Relaxed structures from a DFT study of a vacancy of O at the 180° domain wall on (100) in polar orthorhombic (Pca21) Hf0.5Zr0.5O2

They can include metastable forms and reference structures, such as a clean host or a free molecule. Learned potentials proposed many of the starting structures, and made any amorphous part.

The defect with the wall at one place (Hf32O127Zr32), relaxed in r2SCAN+rVV10:
191
Lattice="5.0629 5.039 0 -5.0629 5.039 0 0.1845 -0.3159 42.0486" pbc="T T T"
O -1.272 3.875 0.128
O 3.791 3.875 0.128
O -3.851 6.106 0.486
O 1.211 6.106 0.486
Hf -0.196 2.414 1.15
Hf -0.196 7.453 1.15
Zr -2.684 4.757 1.468
Zr 2.379 4.757 1.468
O -1.018 5.852 2.125
O 4.045 5.852 2.125
O 1.101 3.37 2.486
O 1.101 8.409 2.486
O -1.427 3.408 2.74
O -1.427 8.447 2.74
O -3.488 5.756 3.216
O 1.574 5.756 3.216
Hf -0.176 4.742 3.781
Hf -0.176 9.781 3.781
Zr 2.375 2.367 4.097
Zr 2.375 7.406 4.097
O -0.894 1.36 4.697
O -0.894 6.399 4.697
O 1.105 3.739 5.134
O 1.105 8.778 5.134
O -1.41 3.739 5.357
O 3.653 3.739 5.358
O -3.411 6.42 5.875
O 1.652 6.42 5.875
Hf -0.157 2.374 6.41
Hf -0.157 7.413 6.41
Zr -2.679 4.725 6.733
Zr 2.384 4.725 6.733
O -0.848 5.72 7.299
O 4.215 5.719 7.299
O 1.123 3.342 7.779
O 1.123 8.381 7.779
O -1.397 3.342 7.979
O -1.397 8.381 7.979
O -3.384 5.688 8.518
O 1.679 5.688 8.518
Hf -0.138 4.694 9.036
Hf -0.138 9.733 9.035
Zr 2.4 2.348 9.366
Zr 2.4 7.387 9.366
O -0.83 1.344 9.918
O -0.83 6.383 9.918
O 1.131 3.714 10.415
O 1.131 8.752 10.414
O -1.382 3.711 10.604
O 3.681 3.711 10.605
O -3.362 6.4 11.15
O 1.701 6.399 11.15
Hf -0.128 2.338 11.663
Hf -0.128 7.377 11.664
Zr -2.654 4.688 11.994
Zr 2.408 4.688 11.995
O -0.81 5.677 12.544
O 4.252 5.679 12.545
O 1.145 3.301 13.045
O 1.146 8.34 13.042
O -1.374 3.304 13.23
O -1.373 8.343 13.231
O -3.353 5.647 13.779
O 1.711 5.645 13.782
Hf -0.113 4.656 14.291
Hf -0.112 9.696 14.29
Zr 2.421 2.313 14.623
Zr 2.425 7.351 14.623
O -0.802 1.308 15.174
O -0.804 6.348 15.17
O 1.155 3.68 15.675
O 1.156 8.716 15.668
O -1.356 3.674 15.858
O 3.703 3.678 15.86
O -3.337 6.365 16.407
O 1.727 6.363 16.413
Hf -0.103 2.303 16.923
Hf -0.103 7.342 16.916
Zr 2.434 4.649 17.251
Zr -2.626 4.652 17.25
O 4.266 5.647 17.811
O -0.786 5.654 17.807
O 1.174 3.266 18.3
O 1.169 8.308 18.285
O -1.338 3.281 18.488
O -1.347 8.309 18.488
O -3.336 5.601 19.03
O 1.729 5.608 19.06
Hf -0.085 9.64 19.55
Hf -0.088 4.637 19.564
Zr 2.432 2.278 19.871
Zr 2.455 7.302 19.862
O -0.815 1.246 20.434
O -0.809 6.314 20.441
O 1.175 3.647 20.92
O 1.164 8.594 20.914
O -1.336 3.644 21.12
O 3.718 3.635 21.124
O -3.392 6.289 21.599
Hf -0.119 2.246 22.174
Hf -0.1 7.28 22.179
Zr -2.642 4.62 22.485
Zr 2.405 4.657 22.452
O -0.884 5.633 23.075
O 4.171 5.642 23.077
O 1.171 3.269 23.506
O 1.17 8.302 23.519
O -1.342 3.242 23.774
O -1.339 8.271 23.778
O 1.547 5.724 24.093
O -3.504 5.682 24.165
Hf -0.065 4.581 24.786
Hf -0.077 9.608 24.792
Zr 2.426 2.235 25.098
Zr 2.426 7.28 25.105
O -1.236 5.901 25.767
O 3.813 5.896 25.761
O -3.726 3.699 26.143
O 1.342 3.706 26.128
O -1.153 3.44 26.395
O -1.156 8.48 26.406
O 1.388 6.263 26.74
O 1.396 1.232 26.761
Zr -2.252 4.905 27.421
Zr 2.809 4.905 27.422
Hf 0.25 2.568 27.74
Hf 0.251 7.604 27.741
O -1.399 1.466 28.356
O -1.396 6.501 28.363
O -3.532 3.893 28.775
O 1.53 3.893 28.772
O -0.983 3.883 29.025
O 4.08 3.882 29.027
O 1.051 1.49 29.459
O 1.058 6.524 29.452
Zr -2.233 2.498 30.051
Zr 2.829 2.497 30.051
Hf -4.767 4.877 30.373
Hf 0.296 4.877 30.373
O -1.494 5.86 30.935
O 3.568 5.86 30.934
O -3.513 3.503 31.419
O 1.549 3.505 31.419
O -0.962 3.493 31.644
O -0.962 8.532 31.645
O 1.025 0.836 32.113
O 1.024 5.877 32.111
Zr -2.227 4.853 32.684
Zr 2.835 4.854 32.683
Hf 0.306 2.507 33.006
Hf 0.306 7.546 33.006
O -1.494 1.505 33.543
O -1.494 6.544 33.544
O -3.499 3.853 34.061
O 1.563 3.853 34.06
O -0.955 3.857 34.276
O 4.107 3.857 34.277
O 1.028 1.473 34.745
O 1.028 6.512 34.744
Zr -2.214 2.472 35.315
Zr 2.849 2.472 35.315
Hf -4.737 4.826 35.636
Hf 0.326 4.826 35.636
O -1.475 5.822 36.181
O 3.588 5.822 36.181
O -3.484 3.463 36.688
O 1.579 3.464 36.688
O -0.935 3.461 36.919
O -0.936 8.5 36.919
O 1.068 0.804 37.351
O 1.068 5.843 37.351
Zr -2.204 4.833 37.951
Zr 2.858 4.833 37.951
Hf 0.346 2.457 38.266
Hf 0.346 7.496 38.266
O -1.401 1.442 38.838
O -1.401 6.481 38.838
O -3.466 3.789 39.309
O 1.597 3.789 39.308
O -0.931 3.829 39.565
O 4.132 3.829 39.565
O 1.19 1.346 39.925
O 1.19 6.385 39.925
Zr -2.208 2.442 40.58
Zr 2.854 2.442 40.58
Hf -4.696 4.785 40.897
Hf 0.367 4.785 40.897
O -1.041 1.093 41.566
O -1.04 6.132 41.566
O 1.442 3.324 41.922
O 1.442 8.363 41.922

The defect with the wall at one place (Hf32O127Zr32), relaxed in r2SCAN+rVV10:
191
Lattice="5.0629 5.039 0 -5.0629 5.039 0 0.1845 -0.3159 42.0486" pbc="T T T"
O -1.28 3.878 0.131
O 3.783 3.879 0.131
O -3.856 6.126 0.471
O 1.207 6.127 0.471
Hf -0.182 2.448 1.154
Hf -0.182 7.487 1.154
Zr -2.674 4.803 1.459
Zr 2.39 4.803 1.459
O -1.017 5.902 2.126
O 4.046 5.901 2.126
O 1.105 3.437 2.483
O 1.104 8.476 2.483
O -1.417 3.467 2.744
O -1.417 8.506 2.745
O -3.484 5.832 3.205
O 1.579 5.832 3.205
Hf -0.175 4.824 3.779
Hf 4.888 4.824 3.779
Zr 2.375 2.447 4.095
Zr 2.375 7.486 4.095
O -0.887 1.451 4.696
O -0.887 6.49 4.696
O 1.111 3.838 5.131
O 1.111 8.876 5.13
O -1.409 3.838 5.357
O 3.654 3.838 5.357
O -3.413 6.525 5.874
O 1.65 6.525 5.874
Hf -0.151 2.493 6.408
Hf -0.151 7.532 6.407
Zr -2.673 4.838 6.731
Zr 2.39 4.838 6.731
O -0.851 5.848 7.298
O 4.212 5.848 7.298
O 1.122 3.476 7.779
O 1.122 8.515 7.778
O -1.392 3.476 7.979
O -1.392 8.515 7.979
O -3.379 5.83 8.516
O 1.684 5.83 8.516
Hf -0.139 4.85 9.034
Hf 4.924 4.85 9.034
Zr 2.398 2.497 9.364
Zr 2.398 7.536 9.364
O -0.825 1.506 9.918
O -0.825 6.545 9.918
O -3.929 3.882 10.412
O 1.134 3.883 10.413
O -1.385 3.881 10.601
O 3.678 3.881 10.602
O -3.365 6.578 11.15
O 1.698 6.577 11.151
Hf -0.125 2.529 11.661
Hf -0.125 7.568 11.661
Zr -2.652 4.871 11.992
Zr 2.411 4.871 11.993
O -0.816 0.837 12.542
O -0.814 5.875 12.541
O 1.141 3.506 13.046
O 1.142 8.545 13.043
O -1.372 3.508 13.229
O -1.372 8.547 13.229
O -3.349 5.858 13.777
O 1.715 5.857 13.78
Hf -0.118 4.882 14.288
Hf 4.947 4.883 14.287
Zr 2.416 2.532 14.621
Zr 2.42 7.57 14.621
O -0.797 1.543 15.171
O -0.8 6.583 15.167
O -3.907 3.917 15.666
O 1.154 3.92 15.675
O -1.363 3.916 15.852
O 3.697 3.92 15.854
O 1.722 1.577 16.41
O 1.724 6.613 16.415
Hf -0.104 2.565 16.919
Hf -0.104 7.605 16.913
Zr -2.626 4.905 17.247
Zr 2.433 4.901 17.247
O -0.798 0.872 17.802
O -0.788 5.917 17.798
O 1.165 3.541 18.304
O 1.161 8.583 18.288
O 3.711 3.542 18.48
O -1.341 3.554 18.481
O -3.326 5.881 19.035
O 1.737 5.888 19.062
Hf 4.969 4.901 19.539
Hf -0.097 4.937 19.556
Zr -2.613 2.551 19.864
Zr 2.423 2.568 19.872
O -0.789 1.569 20.414
O -0.794 6.634 20.423
O -3.9 3.874 20.917
O 1.17 3.966 20.928
O -1.346 3.968 21.099
O 3.708 3.962 21.103
O 1.689 1.585 21.628
Hf -0.127 2.594 22.165
Hf -0.111 7.636 22.168
Zr -2.642 4.929 22.482
Zr 2.406 4.959 22.459
O -0.831 5.958 23.041
O -0.839 0.924 23.05
O 1.151 3.59 23.524
O 1.15 8.626 23.532
O -1.359 3.6 23.753
O 3.699 3.603 23.753
O -3.38 5.949 24.229
O 1.66 5.989 24.166
Hf -0.107 4.977 24.781
Hf 4.952 4.972 24.786
Zr -2.648 2.599 25.108
Zr 2.414 2.595 25.102
O -0.879 1.58 25.702
O -0.872 6.622 25.701
O -3.898 3.976 26.143
O 1.168 3.982 26.134
O -1.349 3.989 26.388
O 3.716 3.986 26.393
O 1.573 1.557 26.798
O 1.573 6.586 26.781
Hf -0.071 2.66 27.415
Hf -0.07 7.693 27.415
Zr -2.634 4.998 27.733
Zr 2.432 4.995 27.733
O -1.226 1.326 28.398
O -1.225 6.363 28.4
O 1.337 3.534 28.765
O 1.338 8.57 28.765
O -1.155 3.79 29.024
O 3.908 3.789 29.025
O -3.657 5.998 29.391
O 1.405 6 29.385
Zr -2.249 2.327 30.051
Zr -2.249 7.365 30.052
Hf 0.253 4.665 30.367
Hf 0.252 9.702 30.369
O -1.39 5.771 30.995
O 3.672 5.77 30.993
O 1.532 3.337 31.399
O 1.532 8.375 31.4
O -0.981 3.35 31.656
O -0.981 8.389 31.657
O 1.06 0.703 32.084
O 1.061 5.743 32.082
Zr -2.233 4.732 32.681
Zr 2.83 4.733 32.68
Hf 0.297 2.349 33
Hf 0.297 7.388 33.001
O -1.486 6.402 33.571
O 3.577 6.402 33.57
O -3.514 3.722 34.044
O 1.549 3.722 34.043
O -0.964 3.732 34.282
O 4.099 3.732 34.282
O 1.036 1.346 34.733
O 1.036 6.385 34.732
Zr -2.228 2.374 35.316
Zr -2.229 7.413 35.316
Hf -4.754 4.721 35.632
Hf 0.309 4.721 35.632
O -1.474 5.737 36.189
O 3.589 5.737 36.189
O -3.498 3.382 36.682
O 1.565 3.383 36.682
O -0.954 3.379 36.926
O -0.954 8.418 36.926
O 1.057 0.732 37.347
O 1.057 5.771 37.347
Zr -2.215 4.771 37.952
Zr 2.848 4.771 37.951
Hf 0.334 2.389 38.264
Hf 0.334 7.429 38.264
O -1.413 1.379 38.852
O -1.413 6.418 38.852
O -3.487 3.743 39.301
O 1.576 3.743 39.301
O -0.946 3.778 39.569
O 4.117 3.778 39.569
O 1.181 1.31 39.922
O 1.181 6.349 39.922
Zr -2.229 2.411 40.587
Zr 2.834 2.411 40.587
Hf -4.722 4.767 40.891
Hf 0.341 4.767 40.891
O -1.045 1.089 41.581
O -1.045 6.128 41.581
O 1.438 3.337 41.918
O 1.438 8.376 41.918
